Relaxed structures from a DFT study of Os on Ir's site at the 1/2⟨110⟩ edge dislocation in Ir (Fm-3m)

They can include metastable forms and reference structures, such as a clean host or a free molecule. Learned potentials proposed many of the starting structures, and made any amorphous part.

The defect in the dipole's cell (Ir743Os), relaxed in PBEsol with the first 502 atoms held:
744
Lattice="42.242 0 0 0.0701 26.5451 2.3458 0 0 9.383" pbc="T T T"
Ir 19.674 1.133 0.743
Ir 16.853 1.278 0.72
Ir 14.026 1.4 0.69
Ir 28.224 7.383 0.734
Ir 30.926 7.353 0.733
Ir 33.63 7.372 0.733
Ir 36.332 7.435 0.734
Ir 25.526 7.457 0.736
Ir 39.026 7.532 0.736
Ir 22.84 7.565 0.741
Ir 41.702 7.654 0.747
Ir 30.897 0.72 0.81
Ir 33.708 0.748 0.805
Ir 28.086 0.762 0.802
Ir 36.507 0.834 0.788
Ir 25.286 0.861 0.784
Ir 22.484 0.992 0.763
Ir 39.303 0.955 0.769
Ir 42.103 1.085 0.75
Ir 20.177 7.7 0.76
Ir 2.107 7.796 0.775
Ir 17.555 7.863 0.803
Ir 4.707 7.96 0.83
Ir 7.276 8.044 0.896
Ir 9.841 8.022 0.949
Ir 12.414 8.031 0.931
Ir 14.977 8.009 0.867
Ir 6.8 3.602 1.431
Ir 9.733 3.622 1.377
Ir 12.665 3.618 1.392
Ir 26.747 3.003 1.547
Ir 23.969 3.109 1.533
Ir 37.836 3.08 1.538
Ir 21.181 3.238 1.515
Ir 40.616 3.198 1.523
Ir 1.162 3.329 1.503
Ir 18.383 3.382 1.49
Ir 3.962 3.468 1.474
Ir 15.565 3.534 1.456
Ir 26.924 9.634 1.507
Ir 29.598 9.582 1.502
Ir 32.273 9.576 1.502
Ir 34.949 9.616 1.505
Ir 24.257 9.728 1.515
Ir 37.622 9.698 1.511
Ir 40.283 9.813 1.522
Ir 0.686 9.95 1.541
Ir 21.604 9.854 1.529
Ir 32.251 16.246 1.454
Ir 27.051 16.293 1.478
Ir 29.657 16.252 1.456
Ir 34.857 16.272 1.474
Ir 24.436 16.409 1.514
Ir 37.472 16.372 1.509
Ir 21.813 16.566 1.547
Ir 29.52 2.937 1.554
Ir 32.292 2.931 1.555
Ir 35.063 2.984 1.55
Ir 18.97 10.005 1.554
Ir 13.737 10.248 1.623
Ir 16.351 10.158 1.589
Ir 19.172 16.71 1.567
Ir 8.284 5.759 2.011
Ir 11.192 5.761 1.983
Ir 14.15 5.728 2.069
Ir 30.959 18.503 2.138
Ir 17.116 5.632 2.23
Ir 5.264 5.703 2.182
Ir 25.824 18.547 2.247
Ir 28.391 18.484 2.179
Ir 33.528 18.474 2.174
Ir 36.094 18.517 2.24
Ir 30.916 5.138 2.314
Ir 25.435 5.249 2.306
Ir 28.178 5.171 2.312
Ir 33.652 5.159 2.313
Ir 36.393 5.227 2.308
Ir 39.138 5.327 2.3
Ir 22.684 5.359 2.296
Ir 41.892 5.447 2.288
Ir 19.923 5.49 2.277
Ir 2.424 5.579 2.26
Ir 28.289 11.823 2.272
Ir 30.942 11.795 2.265
Ir 33.597 11.81 2.27
Ir 25.635 11.898 2.285
Ir 36.253 11.873 2.282
Ir 22.99 12.017 2.301
Ir 38.904 11.98 2.296
Ir 20.355 12.164 2.323
Ir 23.235 18.714 2.306
Ir 20.597 18.867 2.339
Ir 21.048 25.434 2.341
Ir 18.241 25.573 2.321
Ir 17.726 12.317 2.352
Ir 29.523 25.076 2.418
Ir 32.396 25.071 2.42
Ir 35.229 25.132 2.395
Ir 26.69 25.154 2.39
Ir 23.864 25.29 2.364
Ir 38.052 25.254 2.368
Ir 29.635 14.025 3.025
Ir 32.262 14.019 3.023
Ir 27.004 14.073 3.048
Ir 34.894 14.053 3.044
Ir 26.686 0.806 3.139
Ir 35.109 0.785 3.143
Ir 23.885 0.924 3.119
Ir 37.904 0.892 3.124
Ir 40.702 1.019 3.105
Ir 21.08 1.062 3.099
Ir 18.266 1.205 3.077
Ir 15.44 1.345 3.052
Ir 26.874 7.415 3.08
Ir 29.575 7.362 3.079
Ir 32.278 7.357 3.079
Ir 34.981 7.399 3.079
Ir 24.181 7.507 3.083
Ir 37.68 7.48 3.08
Ir 21.505 7.63 3.094
Ir 40.367 7.59 3.086
Ir 0.788 7.722 3.104
Ir 18.86 7.777 3.123
Ir 3.413 7.877 3.145
Ir 37.529 14.145 3.074
Ir 24.372 14.179 3.08
Ir 21.742 14.33 3.109
Ir 19.109 14.479 3.132
Ir 19.435 21.139 3.143
Ir 29.49 0.733 3.153
Ir 32.305 0.725 3.155
Ir 16.264 7.949 3.179
Ir 5.994 8.019 3.209
Ir 13.695 8.034 3.247
Ir 36.879 20.834 3.233
Ir 25.017 20.865 3.222
Ir 22.2 21.005 3.166
Ir 8.557 8.041 3.273
Ir 11.129 8.018 3.297
Ir 28.017 20.781 3.396
Ir 33.872 20.767 3.407
Ir 30.95 20.757 3.455
Ir 8.262 3.624 3.741
Ir 11.193 3.619 3.722
Ir 19.783 3.308 3.849
Ir 2.56 3.398 3.836
Ir 5.374 3.54 3.803
Ir 16.979 3.456 3.82
Ir 14.134 3.597 3.773
Ir 28.261 9.602 3.85
Ir 30.936 9.573 3.847
Ir 33.611 9.59 3.849
Ir 30.954 16.247 3.798
Ir 25.744 16.341 3.842
Ir 28.356 16.264 3.81
Ir 33.552 16.252 3.807
Ir 36.164 16.313 3.837
Ir 30.906 2.926 3.9
Ir 28.134 2.964 3.897
Ir 33.677 2.951 3.899
Ir 36.449 3.028 3.89
Ir 25.36 3.052 3.886
Ir 39.225 3.137 3.877
Ir 22.576 3.172 3.871
Ir 42.009 3.262 3.859
Ir 25.59 9.676 3.856
Ir 36.286 9.652 3.853
Ir 22.928 9.787 3.867
Ir 38.954 9.752 3.861
Ir 20.285 9.927 3.886
Ir 41.608 9.879 3.876
Ir 17.659 10.085 3.916
Ir 38.783 16.446 3.872
Ir 23.126 16.487 3.878
Ir 20.495 16.641 3.904
Ir 17.845 16.773 3.92
Ir 20.944 23.258 3.926
Ir 18.154 23.39 3.906
Ir 15.043 10.213 3.953
Ir 35.338 22.936 3.996
Ir 26.57 22.961 3.989
Ir 23.743 23.113 3.952
Ir 38.165 23.075 3.957
Ir 29.488 22.9 4.053
Ir 32.415 22.896 4.056
Ir 9.744 5.763 4.33
Ir 6.777 5.737 4.43
Ir 12.648 5.752 4.35
Ir 15.676 5.691 4.517
Ir 29.673 18.494 4.498
Ir 32.246 18.492 4.493
Ir 24.061 5.301 4.647
Ir 37.765 5.274 4.65
Ir 21.305 5.423 4.634
Ir 40.514 5.385 4.641
Ir 1.031 5.513 4.623
Ir 3.833 5.646 4.58
Ir 18.526 5.561 4.604
Ir 29.616 11.803 4.613
Ir 32.269 11.797 4.612
Ir 34.925 11.836 4.621
Ir 26.962 11.855 4.624
Ir 37.58 11.921 4.634
Ir 24.311 11.953 4.638
Ir 27.109 18.498 4.558
Ir 34.81 18.48 4.551
Ir 24.535 18.626 4.624
Ir 37.382 18.587 4.618
Ir 29.547 5.148 4.66
Ir 32.284 5.142 4.66
Ir 26.807 5.205 4.655
Ir 35.022 5.188 4.657
Ir 40.225 12.045 4.651
Ir 21.671 12.089 4.657
Ir 19.04 12.241 4.683
Ir 16.41 12.382 4.713
Ir 21.922 18.794 4.672
Ir 19.265 18.933 4.693
Ir 25.277 25.217 4.721
Ir 36.641 25.188 4.726
Ir 39.46 25.323 4.703
Ir 22.454 25.363 4.698
Ir 19.644 25.504 4.677
Ir 16.84 25.638 4.656
Ir 28.104 25.104 4.752
Ir 30.959 25.069 4.769
Ir 33.817 25.09 4.755
Ir 19.675 1.132 5.434
Ir 42.103 1.085 5.442
Ir 16.853 1.279 5.411
Ir 14.027 1.4 5.381
Ir 28.224 7.383 5.425
Ir 30.926 7.353 5.424
Ir 33.63 7.372 5.425
Ir 36.332 7.435 5.425
Ir 25.526 7.457 5.427
Ir 39.026 7.532 5.428
Ir 22.84 7.565 5.433
Ir 41.702 7.653 5.439
Ir 28.32 14.043 5.38
Ir 30.949 14.017 5.367
Ir 33.577 14.03 5.377
Ir 25.687 14.118 5.41
Ir 36.212 14.091 5.404
Ir 38.845 14.211 5.434
Ir 23.057 14.252 5.441
Ir 30.897 0.719 5.501
Ir 33.708 0.748 5.496
Ir 28.086 0.762 5.494
Ir 36.507 0.834 5.479
Ir 25.286 0.861 5.475
Ir 22.484 0.992 5.455
Ir 39.303 0.955 5.46
Ir 20.177 7.7 5.451
Ir 2.107 7.796 5.467
Ir 17.555 7.863 5.494
Ir 4.706 7.96 5.521
Ir 20.427 14.406 5.467
Ir 17.789 14.546 5.487
Ir 23.603 20.935 5.532
Ir 38.296 20.897 5.538
Ir 20.814 21.075 5.497
Ir 18.057 21.2 5.483
Ir 7.276 8.044 5.588
Ir 9.841 8.022 5.641
Ir 12.414 8.031 5.622
Ir 14.977 8.009 5.559
Ir 26.485 20.814 5.643
Ir 35.393 20.793 5.664
Ir 29.5 20.763 5.789
Ir 32.4 20.757 5.793
Ir 15.564 3.534 6.148
Ir 6.8 3.602 6.122
Ir 9.733 3.622 6.068
Ir 12.665 3.618 6.084
Ir 32.252 16.246 6.146
Ir 29.657 16.252 6.147
Ir 29.52 2.937 6.245
Ir 32.292 2.931 6.246
Ir 26.747 3.003 6.238
Ir 35.063 2.984 6.241
Ir 23.969 3.109 6.225
Ir 37.836 3.08 6.229
Ir 21.181 3.238 6.207
Ir 40.616 3.198 6.214
Ir 1.162 3.329 6.194
Ir 18.384 3.381 6.181
Ir 3.962 3.468 6.166
Ir 26.924 9.634 6.198
Ir 29.598 9.582 6.194
Ir 32.273 9.576 6.193
Ir 34.949 9.616 6.197
Ir 24.257 9.728 6.206
Ir 37.622 9.698 6.203
Ir 40.283 9.813 6.213
Ir 0.686 9.95 6.232
Ir 21.604 9.854 6.221
Ir 18.97 10.005 6.245
Ir 27.051 16.293 6.17
Ir 34.857 16.272 6.165
Ir 24.436 16.409 6.206
Ir 37.472 16.372 6.201
Ir 21.813 16.566 6.238
Ir 13.737 10.248 6.314
Ir 16.351 10.158 6.28
Ir 19.172 16.71 6.259
Ir 25.15 23.037 6.315
Ir 36.757 23.004 6.319
Ir 22.343 23.187 6.283
Ir 19.548 23.326 6.261
Ir 28.011 22.911 6.367
Ir 30.954 22.9 6.408
Ir 33.889 22.899 6.375
Ir 8.284 5.759 6.702
Ir 11.192 5.761 6.675
Ir 14.15 5.728 6.76
Ir 30.959 18.503 6.829
Ir 17.116 5.632 6.922
Ir 5.264 5.703 6.873
Ir 25.824 18.547 6.938
Ir 28.391 18.484 6.871
Ir 33.528 18.475 6.865
Ir 36.094 18.518 6.931
Ir 30.916 5.138 7.006
Ir 25.435 5.249 6.998
Ir 28.178 5.17 7.004
Ir 33.652 5.159 7.005
Ir 36.393 5.227 7
Ir 39.138 5.327 6.992
Ir 22.684 5.359 6.987
Ir 41.892 5.447 6.98
Ir 19.923 5.49 6.968
Ir 2.424 5.579 6.952
Ir 28.289 11.823 6.963
Ir 30.942 11.795 6.957
Ir 33.597 11.81 6.962
Ir 25.635 11.898 6.976
Ir 36.253 11.873 6.973
Ir 22.99 12.017 6.993
Ir 38.904 11.98 6.988
Ir 20.355 12.164 7.015
Ir 17.726 12.317 7.043
Ir 23.235 18.714 6.997
Ir 20.597 18.867 7.031
Ir 21.048 25.434 7.033
Ir 18.241 25.573 7.013
Ir 29.523 25.076 7.109
Ir 32.396 25.071 7.111
Ir 35.229 25.132 7.087
Ir 26.691 25.154 7.082
Ir 23.864 25.29 7.055
Ir 38.052 25.254 7.06
Ir 15.44 1.345 7.743
Ir 29.635 14.025 7.717
Ir 32.262 14.019 7.715
Ir 27.004 14.073 7.74
Ir 34.894 14.053 7.735
Ir 29.49 0.733 7.845
Ir 32.305 0.726 7.846
Ir 26.686 0.806 7.831
Ir 35.109 0.785 7.834
Ir 23.885 0.924 7.811
Ir 37.904 0.892 7.816
Ir 40.702 1.019 7.797
Ir 21.08 1.062 7.791
Ir 18.266 1.205 7.769
Ir 26.874 7.415 7.772
Ir 29.575 7.362 7.77
Ir 32.278 7.357 7.77
Ir 34.981 7.399 7.771
Ir 24.181 7.507 7.775
Ir 37.68 7.48 7.772
Ir 21.505 7.63 7.786
Ir 40.367 7.59 7.777
Ir 0.788 7.722 7.796
Ir 18.86 7.777 7.815
Ir 3.413 7.877 7.837
Ir 37.529 14.145 7.766
Ir 24.372 14.179 7.771
Ir 21.742 14.33 7.801
Ir 19.109 14.479 7.824
Ir 19.435 21.139 7.835
Ir 16.264 7.949 7.87
Ir 5.994 8.019 7.9
Ir 13.695 8.034 7.938
Ir 36.879 20.834 7.925
Ir 25.017 20.865 7.913
Ir 22.2 21.005 7.857
Ir 8.558 8.041 7.964
Ir 11.129 8.018 7.988
Ir 28.017 20.781 8.088
Ir 30.95 20.757 8.147
Ir 33.872 20.767 8.099
Ir 8.262 3.625 8.433
Ir 11.194 3.619 8.413
Ir 19.783 3.308 8.541
Ir 2.56 3.398 8.527
Ir 5.374 3.54 8.494
Ir 16.979 3.456 8.511
Ir 14.134 3.597 8.465
Ir 28.261 9.602 8.542
Ir 30.935 9.573 8.539
Ir 33.611 9.59 8.54
Ir 25.59 9.676 8.547
Ir 36.286 9.652 8.545
Ir 30.954 16.247 8.49
Ir 25.744 16.341 8.533
Ir 28.356 16.264 8.501
Ir 33.552 16.252 8.499
Ir 36.164 16.312 8.528
Ir 30.906 2.926 8.592
Ir 28.134 2.964 8.589
Ir 33.677 2.951 8.591
Ir 36.449 3.028 8.582
Ir 25.359 3.052 8.578
Ir 39.225 3.137 8.568
Ir 22.576 3.172 8.562
Ir 42.009 3.262 8.551
Ir 22.928 9.787 8.558
Ir 38.954 9.752 8.553
Ir 20.285 9.927 8.577
Ir 41.608 9.879 8.567
Ir 17.659 10.085 8.608
Ir 15.043 10.213 8.644
Ir 38.783 16.446 8.564
Ir 23.126 16.487 8.569
Ir 20.495 16.641 8.596
Ir 17.845 16.773 8.612
Ir 23.743 23.113 8.644
Ir 38.165 23.075 8.649
Ir 20.944 23.258 8.617
Ir 18.154 23.39 8.598
Ir 29.487 22.9 8.744
Ir 32.415 22.896 8.747
Ir 35.338 22.936 8.687
Ir 26.57 22.961 8.68
Ir 9.744 5.764 9.022
Ir 12.648 5.752 9.041
Ir 6.776 5.737 9.122
Ir 15.676 5.691 9.209
Ir 27.109 18.498 9.25
Ir 29.673 18.494 9.189
Ir 32.246 18.492 9.185
Ir 34.81 18.48 9.243
Ir 26.807 5.205 9.347
Ir 35.022 5.188 9.348
Ir 24.061 5.301 9.339
Ir 37.765 5.274 9.342
Ir 21.305 5.423 9.326
Ir 40.515 5.385 9.332
Ir 1.031 5.513 9.315
Ir 3.833 5.646 9.271
Ir 18.526 5.561 9.295
Ir 29.616 11.803 9.304
Ir 32.269 11.797 9.303
Ir 34.925 11.836 9.313
Ir 26.962 11.855 9.315
Ir 37.58 11.921 9.326
Ir 24.311 11.953 9.33
Ir 40.225 12.045 9.342
Ir 21.671 12.089 9.349
Ir 24.535 18.626 9.316
Ir 37.382 18.586 9.31
Ir 16.84 25.638 9.348
Ir 29.547 5.148 9.351
Ir 32.284 5.142 9.352
Ir 19.04 12.241 9.374
Ir 16.41 12.382 9.404
Ir 21.922 18.794 9.363
Ir 19.265 18.933 9.385
Ir 28.104 25.105 9.444
Ir 33.817 25.09 9.447
Ir 25.277 25.217 9.413
Ir 36.641 25.188 9.417
Ir 39.46 25.323 9.395
Ir 22.454 25.363 9.389
Ir 19.644 25.504 9.369
Ir 30.959 25.069 9.461
Ir 28.32 14.043 10.071
Ir 30.949 14.017 10.059
Ir 33.577 14.03 10.068
Ir 25.687 14.118 10.101
Ir 36.212 14.091 10.096
Ir 38.845 14.211 10.126
Ir 23.057 14.252 10.132
Ir 20.427 14.406 10.159
Ir 17.789 14.546 10.179
Ir 23.603 20.935 10.224
Ir 38.296 20.897 10.23
Ir 20.814 21.075 10.189
Ir 18.057 21.2 10.175
Ir 26.485 20.814 10.335
Ir 35.392 20.793 10.356
Ir 29.5 20.763 10.481
Ir 32.401 20.757 10.484
Ir 25.15 23.037 11.006
Ir 36.757 23.004 11.011
Ir 22.343 23.187 10.975
Ir 19.548 23.326 10.952
Ir 28.011 22.911 11.059
Ir 30.954 22.9 11.099
Ir 33.889 22.899 11.067
Ir 2.668 1.22 0.73
Ir 5.489 1.352 0.707
Ir 8.314 1.439 0.678
Ir 11.181 1.45 0.668
Ir 40.096 16.521 1.542
Ir 3.313 10.1 1.571
Ir 5.931 10.223 1.606
Ir 8.54 10.271 1.633
Ir 11.136 10.271 1.638
Ir 0.493 16.664 1.564
Ir 3.151 16.787 1.577
Ir 16.514 16.827 1.579
Ir 5.825 16.893 1.588
Ir 8.489 16.947 1.591
Ir 11.167 16.945 1.589
Ir 13.843 16.908 1.586
Ir 41.544 12.114 2.315
Ir 1.937 12.261 2.339
Ir 38.681 18.671 2.3
Ir 41.312 18.822 2.337
Ir 40.864 25.39 2.347
Ir 1.424 25.523 2.328
Ir 4.222 25.648 2.309
Ir 7.017 25.748 2.291
Ir 15.441 25.696 2.3
Ir 9.823 25.798 2.281
Ir 12.637 25.779 2.285
Ir 4.569 12.395 2.369
Ir 15.094 12.433 2.384
Ir 7.204 12.478 2.399
Ir 9.834 12.503 2.415
Ir 12.462 12.49 2.409
Ir 1.734 18.95 2.352
Ir 17.924 18.994 2.352
Ir 4.44 19.057 2.357
Os 7.128 19.131 2.358
Ir 15.235 19.091 2.356
Ir 9.818 19.166 2.358
Ir 12.539 19.151 2.358
Ir 6.901 1.403 3.038
Ir 12.609 1.435 3.022
Ir 9.742 1.451 3.015
Ir 1.265 1.151 3.086
Ir 4.078 1.289 3.065
Ir 40.161 14.284 3.102
Ir 0.554 14.43 3.125
Ir 3.197 14.562 3.143
Ir 16.465 14.604 3.149
Ir 0.227 21.094 3.146
Ir 2.981 21.211 3.135
Ir 5.731 21.297 3.124
Ir 13.937 21.339 3.125
Ir 16.682 21.254 3.132
Ir 8.455 21.357 3.12
Ir 11.197 21.379 3.122
Ir 5.849 14.663 3.157
Ir 8.504 14.718 3.168
Ir 11.158 14.724 3.171
Ir 13.813 14.687 3.163
Ir 39.7 20.964 3.17
Ir 2.001 10.024 3.9
Ir 4.623 10.169 3.934
Ir 41.413 16.595 3.9
Ir 1.819 16.729 3.916
Ir 4.481 16.837 3.928
Ir 7.156 16.926 3.924
Ir 9.833 16.944 3.937
Ir 12.506 16.933 3.933
Ir 15.18 16.873 3.929
Ir 40.962 23.214 3.93
Ir 1.508 23.342 3.911
Ir 4.281 23.463 3.898
Ir 7.058 23.546 3.885
Ir 15.375 23.502 3.892
Ir 9.834 23.598 3.883
Ir 12.6 23.575 3.883
Ir 7.237 10.257 3.967
Ir 9.84 10.274 3.983
Ir 12.435 10.265 3.979
Ir 5.619 25.703 4.645
Ir 14.041 25.745 4.637
Ir 8.418 25.781 4.63
Ir 11.233 25.799 4.628
Ir 0.62 12.187 4.672
Ir 3.253 12.332 4.699
Ir 5.886 12.443 4.729
Ir 13.777 12.468 4.744
Ir 39.99 18.75 4.668
Ir 0.401 18.888 4.693
Ir 3.082 19.006 4.699
Ir 16.582 19.047 4.701
Ir 5.783 19.099 4.692
Ir 13.885 19.127 4.703
Ir 8.473 19.154 4.692
Ir 11.182 19.165 4.701
Ir 42.265 25.457 4.683
Ir 2.821 25.587 4.665
Ir 8.52 12.495 4.755
Ir 11.148 12.501 4.761
Ir 2.668 1.22 5.422
Ir 5.488 1.353 5.398
Ir 8.315 1.439 5.369
Ir 11.181 1.449 5.361
Ir 41.478 14.358 5.46
Ir 1.874 14.498 5.48
Ir 4.522 14.617 5.496
Ir 7.177 14.688 5.513
Ir 9.831 14.725 5.517
Ir 12.486 14.711 5.513
Ir 15.14 14.652 5.502
Ir 41.089 21.03 5.5
Ir 1.605 21.154 5.486
Ir 4.354 21.262 5.476
Ir 7.094 21.344 5.475
Ir 15.309 21.301 5.474
Ir 9.83 21.38 5.467
Ir 12.566 21.365 5.469
Ir 40.096 16.521 6.233
Ir 2.898 23.402 6.249
Ir 16.763 23.449 6.244
Ir 5.672 23.507 6.235
Ir 13.987 23.544 6.232
Ir 8.444 23.576 6.227
Ir 11.215 23.591 6.228
Ir 3.313 10.1 6.262
Ir 5.931 10.223 6.297
Ir 8.541 10.27 6.324
Ir 11.136 10.271 6.329
Ir 0.492 16.664 6.255
Ir 3.149 16.788 6.268
Ir 16.514 16.827 6.271
Ir 5.819 16.883 6.274
Ir 8.493 16.937 6.279
Ir 11.168 16.946 6.28
Ir 13.843 16.909 6.277
Ir 39.565 23.145 6.288
Ir 0.115 23.279 6.265
Ir 41.544 12.115 7.006
Ir 1.937 12.261 7.03
Ir 38.679 18.672 6.992
Ir 41.311 18.822 7.028
Ir 1.738 18.95 7.044
Ir 17.926 18.994 7.044
Ir 4.422 19.055 7.048
Ir 7.128 19.131 7.049
Ir 15.236 19.091 7.048
Ir 9.838 19.166 7.049
Ir 12.534 19.151 7.049
Ir 40.863 25.39 7.039
Ir 1.423 25.522 7.02
Ir 4.222 25.648 7.001
Ir 7.017 25.75 6.982
Ir 15.441 25.696 6.992
Ir 9.823 25.798 6.973
Ir 12.638 25.779 6.977
Ir 4.569 12.396 7.06
Ir 15.094 12.433 7.075
Ir 7.204 12.474 7.091
Ir 9.834 12.503 7.106
Ir 12.462 12.49 7.101
Ir 6.901 1.405 7.728
Ir 12.611 1.436 7.714
Ir 9.741 1.451 7.707
Ir 1.264 1.152 7.778
Ir 4.077 1.289 7.756
Ir 40.161 14.284 7.794
Ir 0.554 14.43 7.817
Ir 3.196 14.562 7.835
Ir 16.465 14.605 7.841
Ir 5.848 14.662 7.85
Ir 0.226 21.094 7.837
Ir 2.98 21.211 7.827
Ir 5.724 21.305 7.82
Ir 13.937 21.338 7.817
Ir 16.682 21.254 7.824
Ir 8.462 21.366 7.816
Ir 11.198 21.379 7.814
Ir 8.505 14.716 7.861
Ir 11.158 14.724 7.863
Ir 13.813 14.687 7.854
Ir 39.701 20.963 7.861
Ir 2.002 10.025 8.592
Ir 4.623 10.169 8.625
Ir 41.413 16.594 8.592
Ir 1.819 16.729 8.609
Ir 4.483 16.839 8.62
Ir 7.156 16.913 8.62
Ir 9.831 16.947 8.627
Ir 12.506 16.933 8.626
Ir 15.179 16.873 8.62
Ir 40.962 23.214 8.621
Ir 1.507 23.342 8.603
Ir 4.287 23.458 8.588
Ir 15.374 23.501 8.583
Ir 7.059 23.553 8.573
Ir 9.828 23.592 8.574
Ir 12.601 23.575 8.575
Ir 7.237 10.257 8.658
Ir 9.84 10.273 8.675
Ir 12.435 10.266 8.67
Ir 5.619 25.703 9.338
Ir 14.04 25.745 9.329
Ir 8.419 25.781 9.322
Ir 11.231 25.798 9.319
Ir 0.619 12.187 9.364
Ir 3.252 12.331 9.39
Ir 5.887 12.443 9.422
Ir 8.52 12.495 9.447
Ir 13.778 12.469 9.436
Ir 39.99 18.75 9.359
Ir 0.401 18.889 9.384
Ir 3.083 19.006 9.395
Ir 16.582 19.047 9.392
Ir 5.784 19.098 9.406
Ir 13.885 19.127 9.394
Ir 8.473 19.153 9.406
Ir 11.182 19.164 9.398
Ir 42.265 25.457 9.375
Ir 2.823 25.586 9.356
Ir 11.148 12.5 9.452
Ir 41.478 14.357 10.152
Ir 1.874 14.498 10.172
Ir 4.518 14.61 10.186
Ir 7.176 14.697 10.201
Ir 9.834 14.719 10.208
Ir 12.486 14.712 10.205
Ir 15.14 14.651 10.193
Ir 41.089 21.03 10.192
Ir 1.604 21.154 10.178
Ir 4.35 21.264 10.167
Ir 7.093 21.331 10.17
Ir 15.309 21.301 10.165
Ir 9.833 21.382 10.158
Ir 12.567 21.365 10.161
Ir 2.898 23.402 10.941
Ir 16.763 23.449 10.936
Ir 5.674 23.506 10.928
Ir 13.988 23.544 10.924
Ir 8.442 23.575 10.921
Ir 11.214 23.591 10.92
Ir 39.565 23.145 10.979
Ir 0.115 23.279 10.957
